Relaxed structures: I4/mcm Ir3Si(101) on P4/mmm FePt(101)

1 cell of Ir3Si(101) on 2 of FePt(101), with [010] along [1-1-1]; the film is strained by +2.7% and −1.7% in the plane and +0.1% along its normal. The learned potential PET-MAD placed the film on the substrate, for up to three pairs of terminations. DFT then relaxed up to 6 Å on each side of the interface, with the rest of the substrate held and the rest of the film rigid, and the same atoms of each slab alone.

The interface (12 Fe, 18 Ir, 12 Pt and 6 Si atoms), relaxed in r2SCAN+rVV10:
48
Lattice="2.7272 4.6038 0 -2.7272 4.6038 0 0 0 38.4" pbc="T T F"
Fe 0 1.13 7.103
Pt -1.364 3.432 7.103
Pt 1.364 3.432 7.103
Fe 0 5.734 7.103
Fe 0 2.746 9.3
Pt -1.364 5.048 9.3
Pt 1.364 5.048 9.3
Fe 0 7.349 9.3
Fe 0 4.361 11.497
Pt -1.364 6.663 11.497
Pt 1.364 6.663 11.497
Fe 0 8.965 11.497
Fe -0.009 1.364 13.702
Pt -1.369 3.67 13.68
Pt 1.362 3.658 13.675
Fe 0.001 5.963 13.708
Fe 0.006 2.922 15.831
Pt -1.375 5.238 15.898
Pt 1.364 5.208 15.893
Fe 0.007 7.53 15.854
Pt -1.348 2.295 17.995
Pt 1.372 2.361 18.067
Fe -0.07 4.629 18.091
Fe 0.009 0.034 18.157
Ir 0.225 7.723 20.188
Si -0.127 3.074 20.276
Ir 1.153 5.152 20.275
Ir -1.592 5.639 20.525
Ir 1.313 3.222 22.256
Si -0.075 5.857 22.424
Ir -1.398 3.712 22.53
Ir -0.429 1.17 22.774
Ir 0.454 4.571 24.408
Si -2.601 4.464 24.712
Ir -1.302 6.643 24.707
Ir -1.31 2.478 24.954
Ir -1.103 4.645 26.624
Si 0.23 2.68 26.838
Ir 1.64 5.076 26.834
Ir -0.101 7.13 27.17
Ir 0.698 1.347 28.788
Ir -1.05 3.423 29.04
Si 0.382 5.859 29.179
Ir 1.7 3.879 29.269
Ir -0.802 1.455 31.038
Ir -0.814 6.534 31.179
Si -2.28 3.993 31.252
Ir 0.085 4.033 31.336

The slab of P4/mmm FePt(101) alone (12 Fe and 12 Pt atoms), relaxed in r2SCAN+rVV10:
24
Lattice="2.7272 4.6038 0 -2.7272 4.6038 0 0 0 24" pbc="T T F"
Fe 0 1.13 6.507
Pt -1.364 3.432 6.507
Pt 1.364 3.432 6.507
Fe 0 5.734 6.507
Fe 0 2.746 8.704
Pt -1.364 5.048 8.704
Pt 1.364 5.048 8.704
Fe 0 7.349 8.704
Fe 0 4.361 10.901
Pt -1.364 6.663 10.901
Pt 1.364 6.663 10.901
Fe 0 8.965 10.901
Fe -0.001 1.318 13.135
Pt -1.364 3.653 13.077
Pt 1.364 3.652 13.077
Fe 0.001 5.922 13.135
Fe -0.001 2.828 15.146
Fe 0.001 7.431 15.146
Pt -1.363 5.157 15.405
Pt 1.364 5.156 15.404
Pt -1.364 2.787 17.335
Pt 1.364 2.799 17.334
Fe 0.009 0.478 17.617
Fe -0.008 5.082 17.617

The strained slab of I4/mcm Ir3Si(101) alone (18 Ir and 6 Si atoms), relaxed in r2SCAN+rVV10:
24
Lattice="2.7272 4.6038 0 -2.7272 4.6038 0 0 0 25.6" pbc="T T F"
Ir 0.237 7.733 7.22
Si -0.107 3.181 7.286
Ir 1.128 5.244 7.402
Ir -1.624 5.675 7.566
Ir 1.349 3.22 9.275
Si -0.088 5.829 9.444
Ir -1.366 3.67 9.518
Ir -0.399 1.15 9.794
Ir 0.442 4.562 11.414
Si -2.617 4.436 11.735
Ir -1.31 6.626 11.71
Ir -1.317 2.465 11.965
Ir -1.11 4.632 13.636
Si 0.223 2.666 13.849
Ir 1.634 5.062 13.845
Ir -0.108 7.117 14.181
Ir 0.691 1.333 15.8
Ir -1.057 3.41 16.051
Si 0.375 5.846 16.19
Ir 1.693 3.866 16.28
Ir -0.808 1.442 18.049
Ir -0.82 6.52 18.19
Si -2.287 3.98 18.264
Ir 0.078 4.02 18.348
